Relaxed structures: I-42d CdGeAs2(110) on I-42d ZnSnAs2(110)

1 cell of CdGeAs2(110) on 1 of ZnSnAs2(110), with [1-11] along [1-11]; the film is strained by +3.9% and −1.8% in the plane and −1.2% along its normal. The learned potential PET-MAD placed the film on the substrate, for up to three pairs of terminations. DFT then relaxed up to 6 Å on each side of the interface, with the rest of the substrate held and the rest of the film rigid, and the same atoms of each slab alone.

The interface (44 As, 11 Cd, 11 Ge, 11 Sn and 11 Zn atoms), relaxed in r2SCAN+rVV10:
88
Lattice="7.1687 0 0 -2.3937 6.7572 0 0 0 57.6" pbc="T T F"
As 2.604 0.789 6.69
As 4.857 4.075 6.745
Zn 2.673 3.09 7.409
Sn -2.019 6.585 7.373
Zn 3.506 0.043 8.872
As 1.245 4.325 8.925
Sn -1.184 3.351 8.998
As 5.871 0.737 9.131
As 2.344 0.762 10.96
Sn 2.394 3.385 11.082
Zn -2.385 6.745 11.1
As 4.849 4.293 11.187
As 6.03 0.924 13.048
Sn 3.584 0 13.145
Zn -1.197 3.379 13.145
As 1.136 4.144 13.242
As 4.72 4.144 15.116
Sn 0 0 15.214
Zn 2.388 3.379 15.214
As 2.445 0.924 15.311
As 1.248 4.303 17.185
Zn 3.584 0 17.282
Sn -1.197 3.379 17.282
As 5.917 0.765 17.379
As 2.333 0.765 19.253
Zn 0 0 19.351
Sn 2.388 3.379 19.351
As 4.833 4.303 19.448
As 6.03 0.924 21.322
Sn 3.584 0 21.419
Zn -1.197 3.379 21.419
As 1.136 4.144 21.516
As 4.708 4.156 23.353
Sn 0.001 0.008 23.495
Zn 2.39 3.375 23.469
As 2.454 0.925 23.598
As 1.237 4.316 25.409
Sn -1.197 3.387 25.496
Zn 3.585 0.013 25.592
As 5.93 0.783 25.672
As 2.38 0.776 27.61
Sn 2.393 3.413 27.562
As 4.805 4.347 27.602
Zn 0.01 0.033 27.66
Ge 3.564 0.006 29.626
As 5.934 0.75 29.678
Cd 5.941 3.37 29.743
As 1.194 4.346 29.669
As 2.331 0.807 31.595
Ge -0.004 0.052 31.701
Cd 2.381 3.423 31.809
As 4.822 4.365 31.891
As 6.041 0.986 33.682
Cd 3.569 0.078 33.813
Ge -1.207 3.432 33.837
As 1.109 4.204 33.962
As 4.701 4.186 35.791
Cd -0.019 0.058 35.906
Ge 2.37 3.438 35.906
As 2.442 0.993 36.02
As 1.246 4.373 37.874
Ge 3.567 0.059 37.987
Cd -1.214 3.437 37.991
As 5.898 0.808 38.105
As 2.313 0.807 39.957
Ge -0.017 0.059 40.072
Cd 2.369 3.437 40.072
As 4.83 4.372 40.186
As 6.028 0.994 42.039
Cd 3.567 0.058 42.156
Ge -1.214 3.438 42.153
As 1.117 4.186 42.27
As 4.701 4.186 44.123
Cd -0.019 0.058 44.237
Ge 2.37 3.438 44.237
As 2.442 0.993 44.352
As 1.247 4.373 46.228
Ge 3.587 0.074 46.308
Cd 5.953 3.417 46.3
As 5.931 0.79 46.432
As 2.326 0.853 48.254
Ge 0.022 0.012 48.422
Cd 2.286 3.482 48.519
As 4.806 4.316 48.53
Ge -0.724 3.293 49.986
Cd 1.507 6.537 50.036
As 6.27 0.923 50.497
As 1.232 4.106 50.919

The strained slab of I-42d CdGeAs2(110) alone (22 As, 11 Cd and 11 Ge atoms), relaxed in r2SCAN+rVV10:
44
Lattice="7.1687 0 0 -2.3937 6.7572 0 0 0 35.84" pbc="T T F"
As 1.373 4.322 7.049
As 6.043 0.61 7.514
Cd -0.814 3.225 7.947
Ge 1.464 6.42 8.028
As 2.351 0.887 9.458
Cd 2.316 3.556 9.454
Ge 0.042 0.053 9.583
As 4.82 4.363 9.733
As 6.065 0.986 11.558
Cd 3.599 0.087 11.684
Ge -1.21 3.43 11.69
As 1.122 4.197 11.762
As 4.71 4.202 13.639
Cd -0.01 0.074 13.754
Ge 2.379 3.454 13.754
As 2.451 1.01 13.868
As 1.255 4.389 15.721
Ge 3.575 0.076 15.835
Cd -1.206 3.453 15.838
As 5.906 0.824 15.952
As 2.322 0.824 17.804
Ge -0.009 0.076 17.919
Cd 2.377 3.453 17.919
As 4.838 4.389 18.034
As 6.036 1.011 19.887
Cd 3.575 0.075 20.004
Ge -1.206 3.454 20.001
As 1.125 4.203 20.117
As 4.71 4.202 21.97
Cd -0.01 0.074 22.085
Ge 2.379 3.454 22.085
As 2.451 1.01 22.199
Cd -1.207 3.433 24.148
As 1.255 4.389 24.076
Ge 3.595 0.091 24.155
As 5.94 0.807 24.28
As 2.334 0.869 26.102
Ge 0.031 0.029 26.27
Cd 2.294 3.499 26.367
As 4.815 4.332 26.377
Ge -0.716 3.31 27.834
Cd 1.516 6.553 27.883
As 6.279 0.94 28.345
As 1.24 4.123 28.767
